Relaxed point defects in K4GeSn3O6 (R3)

Each is one defect in a periodic cell, named by the atoms that it adds and removes. Nearby atoms may have rearranged, and its site needn't be the most stable one. Unless it was free, the lattice is the bulk crystal's, which may come from another functional.

Sn in place of one O atom (Ge4K16O23Sn13, charge +3, atomic moments summing to 0.7 μB), loosely relaxed in r2SCAN+rVV10:
56
Lattice="11.5472 0 0 5.7736 -10.0002 0 5.7736 -3.3334 -9.5549" pbc="T T T"
Ge 17.344 -3.61 -9.536
Sn 11.578 -3.427 -9.515
Sn 12.291 -10.556 -8.819
O 15.867 -4.002 -8.555
O 10.62 -9.268 -8.485
O 7.154 -4.182 -8.486
K 17.217 -6.798 -8.435
O 14.31 -6.73 -8.381
K 11.538 -6.61 -8.428
K 20.243 -11.56 -8.272
K 14.918 -11.896 -8.163
O 10.231 -4.311 -8.219
Sn 14.471 -4.989 -7.294
Sn 8.599 -4.987 -7.167
Ge 17.291 -10.098 -6.969
Sn 11.428 -9.445 -6.425
O 17.344 -8.366 -6.288
O 18.694 -10.875 -6.012
K 14.532 -8.277 -6.023
O 15.896 -5.681 -6.038
K 5.754 -3.281 -5.983
O 15.853 -10.748 -5.948
O 8.539 -3.388 -5.91
K 11.465 -3.348 -5.88
O 10.137 -10.868 -5.849
K 8.458 -8.4 -5.817
Sn 17.258 -6.784 -5.011
Sn 8.683 -1.687 -4.767
Sn 20.109 -11.615 -4.716
Ge 11.478 -6.775 -4.484
O 12.855 -7.659 -3.655
O 15.865 -7.648 -3.746
O 9.987 -7.445 -3.655
O 11.62 -5.076 -3.749
K 17.278 -10.04 -3.626
K 14.404 -5.117 -3.649
K 8.676 -4.987 -3.647
O 8.485 -10.06 -3.4
O 10.077 -2.463 -3.445
K 11.407 -10.051 -3.294
Sn 14.413 -8.339 -2.479
Sn 11.421 -3.549 -2.376
Sn 8.692 -8.346 -2.309
Ge 5.713 -3.224 -2.247
K 5.583 -6.32 -1.933
O 7.148 -4.186 -1.508
O 4.275 -4.045 -1.332
O 14.47 -6.722 -1.198
K 8.641 -1.756 -1.225
O 5.886 -1.713 -1.2
O 10.146 -9.077 -1.055
K 11.637 -6.765 -1.146
O 10.101 -4.555 -1.106
K 2.973 -1.628 -1.126
Sn 8.396 -4.947 -0.113
Sn 3.123 -5.096 -0.016

Sn in place of one O atom (Ge4K16O23Sn13, charge -1, atomic moments summing to 0.6 μB), loosely relaxed in r2SCAN+rVV10:
56
Lattice="11.5472 0 0 5.7736 -10.0002 0 5.7736 -3.3334 -9.5549" pbc="T T T"
Sn 17.252 -13.272 -9.535
Ge 17.266 -4.406 -9.299
K 11.528 -6.606 -8.376
K 20.204 -11.541 -8.325
O 10.115 -8.916 -8.272
K 17.082 -7.187 -8.256
O 14.303 -6.771 -8.309
O 10.097 -4.19 -8.3
O 15.708 -4.044 -8.277
K 14.679 -11.659 -8.171
O 6.975 -4.969 -8.011
Sn 11.584 -10.1 -7.37
Sn 14.381 -5.082 -7.151
Sn 8.733 -5.061 -6.995
Ge 17.353 -10.07 -6.858
K 5.748 -3.376 -6.065
O 18.708 -11.015 -6.017
O 10.21 -10.905 -5.961
O 17.546 -8.44 -5.965
O 15.87 -10.728 -5.926
K 8.806 -8.462 -5.908
K 14.435 -8.288 -5.892
O 15.828 -5.817 -5.912
O 8.518 -3.328 -5.882
K 11.455 -3.336 -5.854
Sn 17.316 -6.737 -4.86
Sn 8.697 -11.622 -4.764
Sn 8.698 -1.65 -4.71
Ge 11.614 -6.649 -4.603
O 12.975 -7.555 -3.664
O 10.147 -7.417 -3.731
O 11.64 -5.008 -3.705
K 11.471 -9.885 -3.613
O 15.947 -7.582 -3.597
K 14.409 -5.042 -3.588
K 8.793 -4.914 -3.551
O 8.589 -10.014 -3.48
K 17.345 -9.991 -3.536
O 10.115 -2.374 -3.415
Sn 8.696 -8.217 -2.444
Sn 14.463 -8.231 -2.346
Sn 11.549 -3.388 -2.325
Ge 5.69 -3.075 -2.208
K 5.535 -6.034 -1.721
O 7.139 -3.984 -1.399
K 11.581 -6.657 -1.321
O 5.87 -1.473 -1.315
O 14.341 -6.51 -1.224
O 10.158 -4.37 -1.15
O 4.227 -3.791 -1.231
O 10.068 -8.912 -1.063
K 8.66 -1.708 -1.124
K 2.862 -1.445 -1.071
Sn 6.038 -8.569 -0.143
Sn 8.467 -4.959 -0.127
Sn 2.917 -4.873 -0.008

Ge in place of one K atom (Ge5K15O24Sn12, charge +1), relaxed in r2SCAN+rVV10:
56
Lattice="11.5472 0 0 5.7736 -10.0002 0 5.7736 -3.3334 -9.5549" pbc="T T T"
Ge 5.797 -3.259 -9.298
O 7.171 -4.286 -8.697
K 14.638 -11.731 -8.352
K 20.114 -11.535 -8.371
K 11.537 -6.661 -8.444
O 14.38 -6.536 -8.405
O 10.183 -4.31 -8.356
O 10.129 -9.167 -8.308
K 17.223 -6.67 -8.304
O 11.903 -11.823 -8.025
O 16.009 -3.764 -7.955
Sn 8.564 -4.944 -7.252
Sn 11.56 -9.928 -7.117
Sn 14.413 -4.978 -7.096
Ge 17.316 -9.972 -6.964
Ge 5.518 -2.937 -6.458
O 10.248 -11.281 -6.057
O 18.718 -10.91 -6.092
O 15.847 -10.692 -6.057
O 17.44 -8.34 -6.063
K 8.642 -8.384 -5.958
O 8.696 -3.343 -6.026
K 11.428 -3.333 -5.98
K 14.501 -8.264 -5.934
O 15.747 -5.83 -5.856
Sn 14.45 -11.673 -4.874
Sn 17.281 -6.687 -4.809
Sn 14.313 -1.714 -4.798
Ge 11.545 -6.669 -4.597
K 17.302 -9.993 -3.664
O 12.902 -7.599 -3.7
O 10.04 -7.387 -3.727
O 11.643 -5.021 -3.712
O 8.679 -10.058 -3.632
K 11.483 -10.051 -3.562
K 8.668 -4.906 -3.635
O 15.984 -7.594 -3.479
K 14.476 -5.098 -3.523
O 10.07 -2.382 -3.523
Sn 8.74 -8.356 -2.468
Sn 11.51 -3.395 -2.461
Sn 14.372 -8.3 -2.427
Ge 5.767 -3.358 -2.22
K 11.536 -6.666 -1.268
O 7.164 -4.269 -1.339
O 4.315 -4.096 -1.258
O 5.904 -1.709 -1.329
O 10.16 -9.065 -1.17
K 5.685 -6.633 -1.207
K 8.668 -1.758 -1.237
K 3.004 -1.627 -1.24
O 14.316 -6.704 -1.136
O 10.208 -4.254 -1.12
Sn 5.777 -0.101 -0.06
Sn 2.932 -4.991 -0.038
Sn 8.608 -4.901 -0.025

Ge in place of one K atom (Ge5K15O24Sn12, charge -1), loosely relaxed in r2SCAN+rVV10:
56
Lattice="11.5472 0 0 5.7736 -10.0002 0 5.7736 -3.3334 -9.5549" pbc="T T T"
Sn 14.364 -8.257 -9.552
Ge 5.791 -3.293 -9.407
O 15.904 -4.262 -8.825
O 7.192 -4.205 -8.601
K 20.209 -11.565 -8.353
K 17.214 -6.674 -8.357
K 11.597 -6.611 -8.384
K 14.462 -11.783 -8.303
O 10.199 -9.05 -8.322
O 14.327 -6.659 -8.307
O 10.169 -4.299 -8.306
O 11.396 -11.857 -8.122
Sn 8.53 -4.93 -7.2
Sn 14.702 -4.799 -7.202
Sn 11.612 -9.96 -7.15
Ge 17.296 -10.014 -6.985
Ge 5.363 -2.611 -6.199
O 18.667 -10.982 -6.111
O 15.795 -10.706 -6.107
O 17.478 -8.401 -6.061
K 14.518 -8.193 -5.97
O 15.908 -5.89 -5.969
K 11.445 -3.366 -5.961
O 10.148 -10.79 -5.873
K 8.69 -8.434 -5.94
O 8.765 -3.397 -5.91
Sn 14.414 -11.669 -4.836
Sn 20.074 -11.659 -4.77
Sn 17.354 -6.719 -4.844
Ge 11.543 -6.685 -4.595
K 17.265 -10.012 -3.665
O 12.922 -7.592 -3.7
O 10.067 -7.4 -3.686
O 11.672 -5.038 -3.714
K 14.521 -5.087 -3.635
K 8.701 -4.9 -3.575
O 8.496 -10.003 -3.517
K 11.438 -10.009 -3.536
O 15.996 -7.551 -3.503
O 10.106 -2.404 -3.491
Sn 8.696 -8.293 -2.417
Sn 14.402 -8.288 -2.438
Sn 11.519 -3.419 -2.436
Ge 5.756 -3.333 -2.216
K 11.549 -6.685 -1.254
O 7.126 -4.258 -1.32
O 4.266 -4.071 -1.328
O 5.842 -1.687 -1.311
K 5.671 -6.634 -1.19
K 8.629 -1.81 -1.242
K 2.956 -1.584 -1.198
O 10.098 -9.044 -1.108
O 14.335 -6.703 -1.127
O 10.2 -4.325 -1.138
Sn 2.961 -4.982 -0.034
Sn 5.735 -0.081 -0.025

Ge in place of one K atom (Ge5K15O24Sn12, charge -3), relaxed in r2SCAN+rVV10:
56
Lattice="11.5472 0 0 5.7736 -10.0002 0 5.7736 -3.3334 -9.5549" pbc="T T T"
Sn 8.73 -8.314 -9.547
Sn 14.378 -8.258 -9.529
Ge 5.783 -3.319 -9.455
O 15.845 -4.112 -8.657
O 11.591 -11.65 -8.629
O 7.198 -4.203 -8.623
K 14.469 -11.74 -8.353
K 20.256 -11.595 -8.367
K 17.261 -6.658 -8.364
O 14.246 -6.593 -8.356
O 10.17 -4.357 -8.353
O 10.211 -9.027 -8.321
K 11.547 -6.664 -8.343
Sn 11.513 -10.193 -7.177
Sn 8.516 -4.886 -7.188
Sn 14.634 -4.912 -7.192
Ge 17.307 -10.023 -7.097
O 18.686 -10.944 -6.221
O 15.817 -10.705 -6.182
O 17.456 -8.384 -6.246
O 15.916 -6.003 -6.109
O 8.852 -3.267 -6.056
O 9.965 -10.753 -6.024
K 8.614 -8.443 -5.969
K 14.577 -8.288 -5.967
K 11.48 -3.268 -5.965
Sn 14.396 -11.655 -4.825
Sn 5.845 -6.557 -4.817
Sn 14.39 -1.719 -4.824
Ge 11.55 -6.664 -4.595
Ge 5.763 -3.43 -4.496
K 17.313 -9.959 -3.846
O 12.92 -7.588 -3.712
O 10.079 -7.408 -3.705
O 11.652 -5.032 -3.677
K 11.44 -10.058 -3.615
K 14.492 -5.073 -3.595
K 8.714 -4.905 -3.586
O 8.565 -10.05 -3.527
O 15.973 -7.509 -3.538
O 10.125 -2.394 -3.523
Sn 8.7 -8.329 -2.457
Sn 14.424 -8.284 -2.46
Sn 11.54 -3.377 -2.434
Ge 5.772 -3.341 -2.129
K 11.547 -6.674 -1.263
O 5.924 -1.674 -1.295
K 5.676 -6.62 -1.231
O 7.103 -4.282 -1.215
O 4.281 -3.998 -1.211
K 8.676 -1.762 -1.245
K 2.964 -1.593 -1.234
O 10.138 -9.056 -1.14
O 14.323 -6.669 -1.149
O 10.171 -4.272 -1.133
Sn 5.751 -0.07 -0.002

Ge in place of one K atom (Ge5K15O24Sn12, charge -2, atomic moments summing to 0.5 μB), relaxed in r2SCAN+rVV10:
56
Lattice="11.5472 0 0 5.7736 -10.0002 0 5.7736 -3.3334 -9.5549" pbc="T T T"
Ge 5.774 -3.329 -9.44
O 11.59 -11.654 -8.625
O 7.188 -4.212 -8.604
O 15.834 -4.114 -8.637
K 14.461 -11.753 -8.357
K 20.273 -11.599 -8.364
K 17.245 -6.652 -8.363
O 14.224 -6.607 -8.391
O 10.194 -9.032 -8.32
K 11.527 -6.661 -8.325
O 10.174 -4.324 -8.342
Sn 11.538 -10.174 -7.203
Sn 8.523 -4.89 -7.191
Sn 14.587 -4.932 -7.217
Ge 17.345 -10.003 -7.056
O 18.701 -10.953 -6.152
O 15.855 -10.723 -6.201
O 17.484 -8.375 -6.161
O 15.85 -6.023 -6.106
O 10.038 -10.752 -5.989
K 8.668 -8.413 -5.966
K 14.534 -8.308 -5.982
O 8.813 -3.285 -6.015
K 11.471 -3.289 -5.974
Sn 5.795 -6.614 -4.858
Sn 20.18 -11.665 -4.842
Sn 14.434 -11.623 -4.843
Ge 11.549 -6.664 -4.6
Ge 5.788 -3.417 -4.52
K 17.314 -9.97 -3.775
O 12.922 -7.584 -3.716
O 10.077 -7.398 -3.7
O 11.653 -5.026 -3.696
K 11.466 -10.024 -3.611
K 14.477 -5.093 -3.609
K 8.721 -4.898 -3.612
O 8.562 -10.046 -3.527
O 15.979 -7.529 -3.542
O 10.126 -2.384 -3.527
Sn 8.705 -8.32 -2.452
Sn 14.417 -8.287 -2.462
Sn 11.534 -3.384 -2.441
Ge 5.762 -3.34 -2.106
K 11.554 -6.673 -1.263
O 7.12 -4.294 -1.301
O 5.913 -1.677 -1.302
K 8.681 -1.749 -1.25
O 14.333 -6.673 -1.161
K 5.674 -6.64 -1.233
O 4.275 -3.984 -1.213
K 2.942 -1.578 -1.21
O 10.133 -9.052 -1.143
O 10.178 -4.265 -1.144
Sn 2.948 -4.988 -0.001
Sn 8.6 -4.929 -0.009
Sn 5.748 -0.064 -0.013

Ge in place of one O atom (Ge5K16O23Sn12, charge +2), loosely relaxed in r2SCAN+rVV10:
56
Lattice="11.5472 0 0 5.7736 -10.0002 0 5.7736 -3.3334 -9.5549" pbc="T T T"
Ge 17.538 -4.466 -9.543
O 15.912 -3.793 -8.549
K 11.613 -6.625 -8.416
O 14.43 -6.597 -8.358
K 14.542 -11.695 -8.285
O 10.097 -8.876 -8.268
O 10.242 -4.269 -8.261
O 7.234 -3.929 -8.335
K 19.716 -11.255 -8.205
K 17.186 -7.146 -8.189
Sn 11.312 -10.269 -7.474
Sn 8.639 -4.945 -7.174
Sn 14.517 -4.932 -7.214
Ge 17.23 -10.009 -6.787
O 10.063 -10.919 -6.027
O 15.711 -10.67 -5.984
O 15.96 -5.677 -5.986
O 18.542 -10.981 -5.882
K 8.713 -8.406 -5.89
O 17.408 -8.39 -5.867
K 14.443 -8.234 -5.876
K 11.439 -3.381 -5.89
K 5.821 -3.315 -5.905
O 8.624 -3.4 -5.84
Sn 5.789 -6.668 -4.782
Sn 14.347 -1.661 -4.762
Sn 8.718 -1.7 -4.705
Ge 11.63 -6.789 -4.499
O 10.104 -7.449 -3.671
O 11.691 -5.121 -3.726
K 11.433 -10.025 -3.605
K 8.813 -4.955 -3.566
K 14.502 -5.031 -3.577
O 8.59 -10.056 -3.502
K 17.319 -9.976 -3.537
O 12.972 -7.767 -3.533
O 10.193 -2.393 -3.454
O 15.982 -7.45 -3.438
Sn 8.715 -8.324 -2.417
Sn 11.628 -3.463 -2.434
Sn 14.509 -8.14 -2.239
Ge 5.823 -3.21 -2.247
K 5.773 -6.303 -1.353
O 7.24 -4.1 -1.393
O 4.371 -4.002 -1.34
O 5.917 -1.604 -1.308
K 11.513 -6.691 -1.229
K 8.698 -1.762 -1.215
K 3.104 -1.57 -1.227
O 10.075 -9.037 -1.066
O 14.233 -6.514 -1.078
O 10.269 -4.304 -1.128
Sn 8.62 -4.89 -0.079
Sn 2.957 -4.77 -0.062
Ge 16.462 -8.947 -0.037
Sn 5.759 -0.022 -0.019

Ge in place of one O atom (Ge5K16O23Sn12, charge +4), loosely relaxed in r2SCAN+rVV10:
56
Lattice="11.5472 0 0 5.7736 -10.0002 0 5.7736 -3.3334 -9.5549" pbc="T T T"
Sn 14.484 -8.317 -9.483
Sn 11.558 -3.442 -9.535
Ge 11.584 -13.273 -9.446
O 15.852 -3.997 -8.606
O 11.716 -11.656 -8.541
K 20.274 -11.514 -8.395
O 10.227 -8.977 -8.431
O 14.357 -6.621 -8.385
K 17.249 -6.612 -8.435
O 7.168 -4.186 -8.444
K 14.516 -11.695 -8.348
K 11.624 -6.643 -8.244
O 10.188 -4.228 -8.158
Sn 11.594 -10.022 -7.28
Sn 14.508 -4.905 -7.298
Sn 8.551 -4.957 -7.212
Ge 17.331 -9.943 -6.957
K 5.472 -3.246 -6.353
O 17.487 -8.268 -6.209
O 18.696 -10.841 -6.097
K 14.537 -8.019 -6.093
O 10.2 -10.807 -6.002
K 8.75 -8.439 -6.021
O 15.922 -5.654 -5.993
O 15.869 -10.661 -5.923
K 11.472 -3.26 -5.943
Sn 20.205 -11.64 -4.923
Sn 17.364 -6.641 -4.929
Ge 11.525 -6.759 -4.63
Sn 14.464 -10.849 -4.537
Ge 7.544 -3.176 -4.259
O 12.977 -7.599 -3.799
O 10.167 -7.634 -3.709
O 11.522 -5.09 -3.73
K 14.392 -5.068 -3.75
K 17.533 -9.89 -3.612
O 16.065 -7.525 -3.608
O 9.316 -2.73 -3.589
O 8.637 -10.221 -3.468
K 11.388 -10.036 -3.55
K 8.828 -5.493 -3.258
Sn 14.481 -8.245 -2.625
Sn 11.267 -3.416 -2.603
Sn 8.774 -8.496 -2.415
Ge 6.033 -3.371 -2.083
O 4.452 -4.178 -1.752
K 5.804 -6.762 -1.26
O 7.234 -4.416 -1.253
O 14.392 -6.815 -1.192
K 11.62 -6.742 -1.246
O 5.917 -1.785 -1.227
K 2.96 -1.684 -1.214
O 10.148 -9.157 -1.063
O 10.266 -4.325 -1.111
K 8.732 -1.732 -1.082
Sn 3.147 -4.991 -0.276

Ge in place of one O atom (Ge5K16O23Sn12, charge -2), loosely relaxed in r2SCAN+rVV10:
56
Lattice="11.5472 0 0 5.7736 -10.0002 0 5.7736 -3.3334 -9.5549" pbc="T T T"
Ge 17.263 -4.129 -9.405
K 20.284 -11.602 -8.375
K 11.533 -6.646 -8.376
O 10.118 -8.933 -8.308
K 17.088 -7.003 -8.263
O 14.278 -6.805 -8.296
O 10.161 -4.209 -8.295
O 15.71 -4.136 -8.301
K 14.733 -11.673 -8.199
O 7.021 -4.843 -8.138
Sn 11.618 -10.168 -7.46
Sn 14.379 -5.101 -7.149
Sn 8.707 -5.039 -7.048
Ge 17.365 -10.02 -6.877
O 18.724 -10.985 -6.065
K 5.765 -3.385 -6.125
O 10.226 -10.921 -5.955
O 17.571 -8.398 -5.974
O 15.895 -10.699 -5.927
K 8.846 -8.471 -5.92
K 14.437 -8.296 -5.902
O 15.835 -5.819 -5.902
O 8.554 -3.324 -5.888
K 11.465 -3.317 -5.869
Sn 8.689 -11.616 -4.788
Sn 17.315 -6.725 -4.827
Sn 14.485 -11.636 -4.731
Ge 11.607 -6.637 -4.614
O 12.986 -7.544 -3.701
O 10.153 -7.406 -3.739
O 11.642 -4.997 -3.704
K 11.454 -9.884 -3.637
O 15.944 -7.598 -3.581
K 14.414 -5.049 -3.581
K 8.804 -4.91 -3.563
O 8.575 -10.016 -3.478
K 17.348 -9.97 -3.453
O 10.131 -2.365 -3.441
Sn 8.667 -8.217 -2.411
Sn 14.439 -8.249 -2.347
Sn 11.573 -3.355 -2.339
Ge 5.701 -3.14 -2.228
K 5.548 -6.147 -1.613
O 7.142 -4.041 -1.394
K 11.56 -6.632 -1.331
O 4.225 -3.839 -1.267
O 5.874 -1.526 -1.342
O 14.289 -6.526 -1.234
O 10.119 -8.929 -1.099
O 10.176 -4.296 -1.143
K 8.67 -1.741 -1.126
K 2.878 -1.447 -1.068
Ge 6.125 -8.489 -0.054
Sn 8.504 -4.986 -0.126
Sn 11.516 -9.974 -0.02
Sn 2.909 -4.893 -0.015

Ge in place of one O atom (Ge5K16O23Sn12, charge +1, atomic moments summing to 0.6 μB), loosely relaxed in r2SCAN+rVV10:
56
Lattice="11.5472 0 0 5.7736 -10.0002 0 5.7736 -3.3334 -9.5549" pbc="T T T"
Ge 17.574 -4.384 -9.544
Ge 22.324 -12.216 -9.446
O 15.979 -3.825 -8.478
K 11.608 -6.651 -8.405
O 14.427 -6.583 -8.351
K 14.506 -11.759 -8.278
O 10.089 -8.915 -8.284
O 10.274 -4.279 -8.253
O 7.283 -4.065 -8.264
K 19.715 -11.234 -8.22
K 17.197 -7.107 -8.188
Sn 11.372 -10.231 -7.41
Sn 14.539 -4.913 -7.213
Sn 8.716 -4.997 -7.123
Ge 17.233 -10.012 -6.804
O 10.074 -10.931 -6
O 15.719 -10.678 -5.988
O 15.949 -5.679 -5.966
O 18.551 -10.97 -5.886
K 8.717 -8.427 -5.892
O 17.415 -8.392 -5.892
K 14.437 -8.228 -5.904
K 11.45 -3.359 -5.885
K 5.848 -3.328 -5.94
O 8.656 -3.424 -5.823
Sn 20.127 -11.658 -4.755
Sn 17.316 -6.686 -4.778
Sn 8.712 -1.706 -4.709
Ge 11.572 -6.722 -4.587
O 12.934 -7.625 -3.662
O 10.077 -7.432 -3.695
O 11.63 -5.074 -3.742
K 11.443 -9.975 -3.611
K 14.455 -5.075 -3.582
O 8.587 -10.059 -3.487
K 17.31 -9.961 -3.522
O 15.955 -7.468 -3.461
K 8.799 -4.942 -3.538
O 10.18 -2.357 -3.427
Sn 8.72 -8.322 -2.42
Sn 11.617 -3.448 -2.43
Sn 14.42 -8.215 -2.324
Ge 5.818 -3.221 -2.247
K 5.724 -6.333 -1.355
O 7.224 -4.111 -1.372
O 4.354 -4.01 -1.353
K 11.518 -6.684 -1.288
O 5.906 -1.608 -1.319
K 8.7 -1.728 -1.195
K 3.112 -1.579 -1.209
O 10.084 -9.03 -1.062
O 14.234 -6.552 -1.14
O 10.264 -4.299 -1.116
Sn 8.616 -4.882 -0.06
Sn 2.949 -4.83 -0.085
Sn 5.772 -0.026 -0.023

Ge in place of one O atom (Ge5K16O23Sn12, charge +3, atomic moments summing to 0.6 μB), loosely relaxed in r2SCAN+rVV10:
56
Lattice="11.5472 0 0 5.7736 -10.0002 0 5.7736 -3.3334 -9.5549" pbc="T T T"
Sn 14.484 -8.315 -9.487
Sn 11.569 -3.43 -9.527
Ge 5.799 -3.295 -9.446
O 11.675 -11.663 -8.557
O 15.841 -4.011 -8.586
K 14.494 -11.726 -8.37
K 20.276 -11.486 -8.421
O 10.236 -8.957 -8.404
O 14.361 -6.633 -8.374
K 17.233 -6.633 -8.402
O 7.164 -4.188 -8.422
K 11.638 -6.637 -8.261
O 10.174 -4.252 -8.184
Sn 11.592 -10.037 -7.279
Sn 14.497 -4.917 -7.284
Sn 8.556 -5.007 -7.227
Ge 17.355 -9.967 -7.016
K 5.474 -3.261 -6.342
O 18.704 -10.86 -6.097
O 15.889 -10.821 -6.103
O 17.411 -8.327 -6.146
O 10.201 -10.814 -5.999
K 8.735 -8.458 -6.005
K 14.516 -8.007 -6.048
O 15.914 -5.659 -5.978
K 11.468 -3.29 -5.958
Sn 20.205 -11.651 -4.922
Sn 17.331 -6.675 -4.894
Sn 14.54 -10.854 -4.628
Ge 11.549 -6.762 -4.631
Ge 7.589 -3.194 -4.315
O 12.983 -7.574 -3.756
O 10.172 -7.637 -3.717
O 11.525 -5.093 -3.714
K 14.398 -5.085 -3.706
K 11.436 -10.025 -3.557
K 17.523 -9.876 -3.635
O 16.018 -7.543 -3.576
O 9.343 -2.747 -3.623
O 8.639 -10.217 -3.479
K 8.828 -5.496 -3.25
Sn 11.264 -3.409 -2.616
Sn 14.449 -8.238 -2.496
Sn 8.789 -8.498 -2.424
Ge 6.047 -3.343 -2.101
O 4.455 -4.114 -1.73
K 5.769 -6.736 -1.253
K 11.618 -6.721 -1.241
O 14.361 -6.647 -1.186
O 7.224 -4.4 -1.241
K 2.969 -1.656 -1.218
O 5.957 -1.75 -1.244
O 10.161 -9.156 -1.071
O 10.263 -4.3 -1.108
K 8.748 -1.704 -1.105
Sn 3.154 -4.899 -0.223

Ge in place of one O atom (Ge5K16O23Sn12, charge -1, atomic moments summing to 0.5 μB), loosely relaxed in r2SCAN+rVV10:
56
Lattice="11.5472 0 0 5.7736 -10.0002 0 5.7736 -3.3334 -9.5549" pbc="T T T"
Ge 11.933 -11.785 -9.469
Ge 17.245 -4.15 -9.384
K 11.535 -6.635 -8.391
K 20.257 -11.576 -8.345
O 10.115 -8.938 -8.275
K 17.109 -7.023 -8.273
O 14.297 -6.791 -8.297
O 10.139 -4.199 -8.31
O 15.699 -4.084 -8.302
K 14.729 -11.656 -8.198
O 7.027 -4.815 -8.195
Sn 11.599 -10.094 -7.344
Sn 14.379 -5.093 -7.151
Sn 8.705 -5.034 -7.063
Ge 17.359 -10.031 -6.886
O 18.716 -10.987 -6.056
K 5.75 -3.38 -6.091
O 17.549 -8.404 -5.99
O 10.211 -10.91 -5.948
O 15.885 -10.706 -5.944
K 8.805 -8.453 -5.922
K 14.45 -8.294 -5.916
O 15.831 -5.81 -5.899
O 8.533 -3.321 -5.917
K 11.459 -3.323 -5.875
Sn 8.678 -11.62 -4.784
Sn 17.314 -6.733 -4.841
Sn 14.482 -11.644 -4.744
Ge 11.611 -6.638 -4.616
O 12.98 -7.565 -3.692
O 10.155 -7.406 -3.744
O 11.661 -5.006 -3.703
K 11.451 -9.905 -3.632
O 15.976 -7.615 -3.561
K 14.431 -5.043 -3.572
K 8.799 -4.903 -3.57
O 8.58 -10.015 -3.494
K 17.354 -9.993 -3.514
O 10.123 -2.38 -3.457
Sn 8.707 -8.219 -2.455
Sn 14.426 -8.244 -2.384
Sn 11.561 -3.371 -2.358
Ge 5.704 -3.145 -2.227
K 5.576 -6.159 -1.625
O 7.145 -4.042 -1.396
K 11.571 -6.637 -1.315
O 4.236 -3.857 -1.258
O 5.867 -1.528 -1.342
O 14.353 -6.569 -1.202
O 10.091 -8.932 -1.09
O 10.184 -4.305 -1.145
K 8.66 -1.756 -1.137
K 2.879 -1.464 -1.1
Sn 8.512 -4.968 -0.127
Sn 11.504 -9.975 -0.024
Sn 2.921 -4.904 -0.015

O in place of one K atom (Ge4K15O25Sn12, charge +1), loosely relaxed in r2SCAN+rVV10:
56
Lattice="11.5472 0 0 5.7736 -10.0002 0 5.7736 -3.3334 -9.5549" pbc="T T T"
Sn 14.431 -8.272 -9.523
Sn 11.506 -3.374 -9.548
Ge 5.788 -3.327 -9.388
O 11.689 -11.642 -8.671
O 7.175 -4.274 -8.671
O 15.822 -4.052 -8.655
K 14.471 -11.761 -8.397
K 20.27 -11.571 -8.429
O 10.238 -9.005 -8.384
K 17.248 -6.646 -8.405
O 14.293 -6.628 -8.325
O 10.168 -4.307 -8.321
K 11.575 -6.637 -8.241
Sn 11.545 -10.152 -7.258
Sn 8.518 -4.909 -7.238
Sn 14.601 -4.907 -7.234
Ge 17.293 -10.006 -7.011
O 18.651 -10.966 -6.19
O 15.8 -10.674 -6.156
O 17.48 -8.357 -6.193
O 10.092 -10.806 -6.037
K 8.715 -8.404 -6.012
K 14.469 -8.238 -5.982
O 15.892 -5.821 -5.993
O 8.659 -3.332 -6.009
K 11.418 -3.336 -5.981
Sn 14.397 -11.649 -4.919
Sn 20.163 -11.641 -4.939
Sn 17.325 -6.731 -4.898
Ge 11.51 -6.681 -4.569
K 17.293 -10.022 -3.72
O 12.856 -7.641 -3.727
O 9.995 -7.327 -3.723
O 11.689 -5.019 -3.749
K 14.565 -5.029 -3.673
K 11.457 -10.254 -3.616
O 8.553 -10.085 -3.583
O 15.954 -7.578 -3.589
K 8.491 -4.818 -3.628
O 6.175 -3.153 -3.644
O 10.013 -2.372 -3.563
Sn 8.728 -8.368 -2.484
Sn 14.374 -8.266 -2.487
Sn 11.45 -3.387 -2.508
Ge 5.866 -3.325 -1.964
O 4.292 -4.05 -1.472
K 5.692 -6.69 -1.278
K 11.536 -6.664 -1.283
K 2.959 -1.601 -1.263
O 10.144 -9.09 -1.188
O 14.329 -6.673 -1.192
O 7.11 -4.368 -1.192
O 10.164 -4.245 -1.166
O 5.945 -1.708 -1.182
K 8.698 -1.744 -1.227
Sn 3.017 -4.973 -0.092

O in place of one K atom (Ge4K15O25Sn12, charge +3), loosely relaxed in r2SCAN+rVV10:
56
Lattice="11.5472 0 0 5.7736 -10.0002 0 5.7736 -3.3334 -9.5549" pbc="T T T"
Sn 8.699 -8.39 -9.541
O 11.794 -11.696 -8.591
O 14.179 -6.592 -8.524
O 7.07 -4.492 -8.495
O 15.708 -3.997 -8.528
K 14.579 -11.67 -8.411
K 20.25 -11.551 -8.41
O 10.225 -9.109 -8.362
K 17.129 -6.894 -8.446
O 10.109 -4.249 -8.394
Ge 5.761 -3.385 -8.372
K 11.46 -6.632 -8.312
Sn 11.651 -10.003 -7.227
Sn 14.412 -5.075 -7.167
Sn 8.679 -4.998 -7.144
Ge 17.532 -10.147 -6.847
O 15.954 -10.778 -6.195
O 15.92 -5.936 -6.157
O 18.888 -11.187 -6.059
O 17.601 -8.463 -6.146
K 14.571 -8.332 -6.061
O 8.535 -3.312 -6.07
O 10.334 -10.926 -6.015
K 8.804 -8.448 -5.977
K 11.481 -3.382 -5.975
Sn 14.492 -11.642 -4.931
Sn 17.36 -6.738 -4.95
Sn 3.214 -1.686 -4.769
Ge 11.61 -6.653 -4.665
O 13.026 -7.539 -3.845
O 10.158 -7.444 -3.778
O 11.686 -5.021 -3.755
K 17.42 -10.055 -3.665
K 8.703 -4.929 -3.748
O 4.696 -2.814 -3.654
K 11.601 -9.97 -3.612
O 16.067 -7.608 -3.613
K 14.56 -5.073 -3.614
O 10.095 -2.381 -3.605
O 8.661 -10.155 -3.504
Sn 8.805 -8.329 -2.523
Sn 14.441 -8.246 -2.532
Sn 11.458 -3.42 -2.497
Ge 5.486 -3.124 -2.076
O 6.976 -4.098 -1.853
K 11.598 -6.642 -1.377
O 5.909 -1.544 -1.376
K 5.662 -6.626 -1.303
O 10.058 -4.302 -1.263
K 8.658 -1.672 -1.306
O 14.41 -6.645 -1.248
K 2.847 -1.523 -1.152
O 10.164 -8.961 -1.133
O 4.206 -3.921 -1.13
Sn 8.354 -4.822 -0.299
Sn 11.515 -9.999 -0.012
